Relaxed structures: P63/mmc Mg(0001) on Fddd BaAu2P4(001)

10 cells of Mg(0001) on 3 of BaAu2P4(001), with [1-100] along [110]; the film is strained by +2.6% and −0.9% in the plane and −0.3% along its normal. The learned potential PET-MAD placed the film on the substrate, for up to three pairs of terminations. DFT then relaxed up to 6 Å on each side of the interface, with the rest of the substrate held and the rest of the film rigid, and the same atoms of each slab alone.

The interface (Au30Ba15Mg50P60), relaxed in r2SCAN+rVV10:
155
Lattice="5.5135 0 0 -0.5301 15.772 0 0 0 51.2" pbc="T T F"
Au 1.675 5.246 6.644
Au 3.336 10.503 6.644
Au -0.517 15.761 6.644
P 5.386 2.303 6.849
P 1.831 2.925 6.827
P 1.534 7.561 6.849
P 3.492 8.183 6.827
P 3.195 12.818 6.849
P -0.36 13.44 6.827
Ba 4.431 5.254 8.438
Ba 0.578 10.511 8.438
Ba 2.239 15.769 8.438
P 0.238 1.708 10.192
P 1.428 3.551 10.192
P 1.899 6.966 10.192
P 3.09 8.809 10.192
P 3.561 12.223 10.192
P 4.751 14.066 10.192
Au 3.59 2.629 10.342
Au -0.262 7.886 10.342
Au 1.399 13.144 10.342
Au 2.757 0 12.048
Au 4.418 5.257 12.048
Au 0.566 10.515 12.048
P 0.591 0.924 12.229
P 1.07 4.333 12.229
P 2.252 6.182 12.229
P 2.731 9.591 12.229
P 3.913 11.439 12.229
P 4.393 14.848 12.229
Ba 3.587 2.629 13.94
Ba -0.265 7.886 13.94
Ba 1.396 13.143 13.94
P 1.059 0.285 15.651
P 0.602 4.972 15.651
P 2.72 5.542 15.651
P 2.263 10.23 15.651
P 4.381 10.8 15.651
P 3.924 15.487 15.651
Au 0.831 2.629 15.832
Au 2.492 7.886 15.832
Au 4.153 13.143 15.832
Au 3.587 2.629 17.514
Au -0.265 7.886 17.514
Au 1.396 13.143 17.514
P 3.816 0.285 17.694
P 3.359 4.972 17.694
P -0.036 5.542 17.694
P 5.02 10.23 17.694
P 1.625 10.8 17.694
P 1.167 15.487 17.694
Ba 0.831 2.629 19.406
Ba 2.492 7.886 19.406
Ba 4.153 13.143 19.406
P 3.348 0.924 21.117
P 3.827 4.333 21.117
P 5.009 6.182 21.117
P -0.025 9.591 21.117
P 1.156 11.439 21.117
P 1.636 14.848 21.117
Au 0 0 21.298
Au 1.661 5.257 21.298
Au 3.322 10.515 21.298
Au 0.831 2.629 22.979
Au 2.492 7.886 22.979
Au 4.153 13.143 22.979
P 2.996 1.705 23.16
P 4.178 3.553 23.16
P 4.657 6.962 23.16
P 0.326 8.81 23.16
P 0.805 12.219 23.16
P 1.987 14.067 23.16
Ba 0 0 24.871
Ba 1.661 5.257 24.871
Ba 3.322 10.515 24.871
P 2.528 2.344 26.582
P 4.647 2.914 26.582
P 4.189 7.601 26.582
P 0.794 8.171 26.582
P 0.337 12.858 26.582
P 2.455 13.428 26.582
Au 2.757 0 26.763
Au 4.418 5.257 26.763
Au 0.565 10.515 26.763
Au 5.508 0.005 28.442
Au 3.362 10.507 28.447
Au 1.641 5.263 28.452
P 5.275 2.352 28.636
P 1.888 2.913 28.634
P 1.428 7.614 28.636
P 3.561 8.159 28.634
P 3.101 12.853 28.628
P -0.294 13.43 28.632
Ba 4.373 5.263 30.281
Ba 0.65 10.567 30.291
Ba 2.219 15.732 30.258
P 5.438 1.804 32.115
P 3.183 8.78 32.08
P 3.812 12.136 32.125
Au 3.218 2.66 32.228
P 1.08 3.696 32.178
P 2.025 6.895 32.178
Au -0.136 7.886 32.23
P 4.928 14.075 32.184
Au 1.647 13.14 32.305
Mg 4.294 0.518 34.106
Mg 4.125 10.187 34.063
Mg 1.401 5.356 34.225
Mg 1.508 2.102 34.307
Mg 4.406 3.779 34.321
Mg 4.009 6.861 34.284
Mg 1.47 8.601 34.282
Mg 1.027 14.794 34.36
Mg 1.215 11.605 34.456
Mg 3.832 13.248 34.454
Mg 2.553 0.672 36.824
Mg 5.224 2.242 36.837
Mg 2.42 3.834 36.81
Mg 5.136 5.413 36.832
Mg 5.032 8.563 36.789
Mg 2.309 6.978 36.852
Mg 2.274 10.115 36.853
Mg 4.902 11.702 36.868
Mg 2.058 13.284 36.901
Mg 4.795 14.891 36.872
Mg 4.354 0.621 39.39
Mg 1.545 2.198 39.39
Mg 4.248 3.775 39.39
Mg 1.439 5.353 39.39
Mg 4.143 6.93 39.39
Mg 1.333 8.507 39.39
Mg 4.037 10.084 39.39
Mg 1.227 11.661 39.39
Mg 3.93 13.239 39.39
Mg 1.121 14.816 39.39
Mg 2.529 0.662 41.975
Mg 5.233 2.239 41.975
Mg 2.423 3.816 41.975
Mg 5.127 5.393 41.975
Mg 2.317 6.971 41.975
Mg 5.021 8.548 41.975
Mg 2.211 10.125 41.975
Mg 4.915 11.702 41.975
Mg 2.105 13.279 41.975
Mg 4.809 14.857 41.975
Mg 4.355 0.622 44.58
Mg 1.545 2.199 44.58
Mg 4.249 3.776 44.58
Mg 1.439 5.353 44.58
Mg 4.143 6.93 44.58
Mg 1.333 8.508 44.58
Mg 4.037 10.085 44.58
Mg 1.227 11.662 44.58
Mg 3.931 13.239 44.58
Mg 1.121 14.816 44.58

The strained slab of P63/mmc Mg(0001) alone (Mg50), relaxed in r2SCAN+rVV10:
50
Lattice="5.5135 0 0 -0.5301 15.772 0 0 0 24" pbc="T T F"
Mg 4.358 0.619 6.813
Mg 1.547 2.196 6.811
Mg 4.25 3.774 6.811
Mg 1.441 5.351 6.812
Mg 4.146 6.927 6.821
Mg 1.335 8.507 6.815
Mg 4.04 10.083 6.814
Mg 1.232 11.66 6.811
Mg 3.935 13.237 6.811
Mg 1.125 14.815 6.812
Mg 2.536 0.676 9.416
Mg 5.241 2.253 9.418
Mg 2.432 3.83 9.417
Mg 5.136 5.408 9.417
Mg 2.324 6.985 9.418
Mg 5.029 8.563 9.419
Mg 2.22 10.139 9.417
Mg 4.925 11.718 9.419
Mg 2.115 13.293 9.418
Mg 4.816 14.87 9.418
Mg 4.358 0.618 11.999
Mg 1.548 2.195 11.999
Mg 4.252 3.773 11.999
Mg 1.442 5.35 11.999
Mg 4.146 6.927 11.999
Mg 1.336 8.504 11.999
Mg 4.04 10.081 11.999
Mg 1.23 11.659 11.999
Mg 3.934 13.236 11.999
Mg 1.124 14.813 11.999
Mg 2.532 0.659 14.584
Mg 5.236 2.236 14.584
Mg 2.426 3.813 14.584
Mg 5.13 5.391 14.584
Mg 2.32 6.968 14.584
Mg 5.024 8.545 14.584
Mg 2.214 10.122 14.584
Mg 4.918 11.699 14.584
Mg 2.108 13.277 14.584
Mg 4.812 14.854 14.584
Mg 4.358 0.619 17.189
Mg 1.548 2.196 17.189
Mg 4.252 3.773 17.189
Mg 1.442 5.35 17.189
Mg 4.146 6.928 17.189
Mg 1.336 8.505 17.189
Mg 4.04 10.082 17.189
Mg 1.23 11.659 17.189
Mg 3.934 13.236 17.189
Mg 1.124 14.814 17.189
